Relaxed crystal structures

Pd5SnTe2 (I4/mmm), relaxed in r2SCAN+rVV10:
{"group": "I4/mmm", "cell": {"a": 4.011, "c": 19.665}, "sites": [["Pd", "2a", 0, 0, 0], ["Pd", "8g", 0, 0.5, 0.1002], ["Sn", "2b", 0, 0, 0.5], ["Te", "4e", 0, 0, 0.1878]]}

Nb6SnTe (Pm-3), relaxed in r2SCAN+rVV10:
{"group": "Pm-3", "cell": {"a": 5.269}, "sites": [["Sn", "1a", 0, 0, 0], ["Te", "1b", 0.5, 0.5, 0.5], ["Nb", "6f", 0.2511, 0, 0.5]]}

Ti2Nb4SnTe (Pmmm), relaxed in r2SCAN+rVV10:
{"group": "Pmmm", "cell": {"a": 5.254, "b": 5.237, "c": 5.254}, "sites": [["Sn", "1a", 0, 0, 0], ["Te", "1h", 0.5, 0.5, 0.5], ["Ti", "2j", 0.2487, 0, 0.5], ["Nb", "2o", 0.5, 0.2491, 0], ["Nb", "2r", 0, 0.5, 0.2541]]}

TiNb5SnTe (Pmm2), relaxed in r2SCAN+rVV10:
{"group": "Pmm2", "cell": {"a": 5.263, "b": 5.266, "c": 5.238}, "sites": [["Sn", "1a", 0, 0, 0], ["Te", "1d", 0.5, 0.5, 0.4865], ["Nb", "2e", 0.2521, 0, 0.498], ["Nb", "2h", 0.5, 0.2521, -0.0105], ["Ti", "1b", 0, 0.5, 0.2462], ["Nb", "1b", 0, 0.5, 0.7431]]}

Ti6SnTe (Pm-3), relaxed in r2SCAN+rVV10:
{"group": "Pm-3", "cell": {"a": 5.218}, "sites": [["Sn", "1a", 0, 0, 0], ["Te", "1b", 0.5, 0.5, 0.5], ["Ti", "6f", 0.2465, 0, 0.5]]}

TiNb5SnTe (Fmmm), relaxed in r2SCAN+rVV10:
{"group": "Fmmm", "cell": {"a": 10.526, "b": 10.539, "c": 10.474}, "sites": [["Te", "8g", 0.245, 0, 0], ["Sn", "8c", 0, 0.25, 0.25], ["Ti", "8i", 0, 0, 0.1268], ["Nb", "8i", 0, 0, 0.3775], ["Nb", "16o", 0.1261, 0.2487, 0], ["Nb", "16k", 0.25, 0.1241, 0.25]]}

InSnTe2 (R-3m), relaxed in rev-vdW-DF2:
{"group": "R-3m", "cell": {"a": 4.457, "c": 21.878}, "sites": [["In", "3a", 0, 0, 0], ["Sn", "3b", 0, 0, 0.5], ["Te", "6c", 0, 0, 0.2505]]}

InSnTe2 (P4/mmm), relaxed in r2SCAN+rVV10:
{"group": "P4/mmm", "cell": {"a": 4.428, "c": 6.263}, "sites": [["In", "1a", 0, 0, 0], ["Sn", "1d", 0.5, 0.5, 0.5], ["Te", "1c", 0.5, 0.5, 0], ["Te", "1b", 0, 0, 0.5]]}

Sn2AsTe (R-3m), relaxed in rev-vdW-DF2:
{"group": "R-3m", "cell": {"a": 4.238, "c": 21.439}, "sites": [["As", "3a", 0, 0, 0], ["Te", "3b", 0, 0, 0.5], ["Sn", "6c", 0, 0, 0.2596]]}

Sn3As2Te (P-3m1), relaxed in r2SCAN+rVV10:
{"group": "P-3m1", "cell": {"a": 4.127, "c": 10.505}, "sites": [["Te", "1a", 0, 0, 0], ["Sn", "2d", "1/3", "2/3", 0.1918], ["As", "2d", "1/3", "2/3", 0.6606], ["Sn", "1b", 0, 0, 0.5]]}

Sn2SbTe (R-3m), relaxed in rev-vdW-DF2:
{"group": "R-3m", "cell": {"a": 4.378, "c": 22.001}, "sites": [["Sb", "3a", 0, 0, 0], ["Te", "3b", 0, 0, 0.5], ["Sn", "6c", 0, 0, 0.2543]]}

Sn2SbTe (P4/mmm), relaxed in rev-vdW-DF2:
{"group": "P4/mmm", "cell": {"a": 4.403, "c": 6.3}, "sites": [["Sb", "1a", 0, 0, 0], ["Te", "1d", 0.5, 0.5, 0.5], ["Sn", "1c", 0.5, 0.5, 0], ["Sn", "1b", 0, 0, 0.5]]}

Nb5MoSnTe (Pmm2), relaxed in r2SCAN+rVV10:
{"group": "Pmm2", "cell": {"a": 5.233, "b": 5.232, "c": 5.229}, "sites": [["Sn", "1a", 0, 0, 0], ["Te", "1d", 0.5, 0.5, 0.5001], ["Nb", "2e", 0.2506, 0, 0.4991], ["Nb", "2h", 0.5, 0.2512, 0.0006], ["Mo", "1b", 0, 0.5, 0.2502], ["Nb", "1b", 0, 0.5, 0.75]]}

Hf4NbTe4 (I4/m), relaxed in r2SCAN+rVV10:
{"group": "I4/m", "cell": {"a": 10.519, "c": 3.832}, "sites": [["Nb", "2a", 0, 0, 0], ["Hf", "8h", 0.3162, 0.3761, 0], ["Te", "8h", 0.0548, 0.2855, 0]]}

Sn4As3Te (R-3m), relaxed in rev-vdW-DF2:
{"group": "R-3m", "cell": {"a": 4.139, "c": 41.866}, "sites": [["Te", "3a", 0, 0, 0], ["Sn", "6c", 0, 0, 0.3821], ["As", "6c", 0, 0, 0.2473], ["Sn", "6c", 0, 0, 0.1273], ["As", "3b", 0, 0, 0.5]]}

NaSnTe2 (R-3m), relaxed in r2SCAN+rVV10:
{"group": "R-3m", "cell": {"a": 4.292, "c": 22.788}, "sites": [["Na", "3a", 0, 0, 0], ["Sn", "3b", 0, 0, 0.5], ["Te", "6c", 0, 0, 0.2446]]}
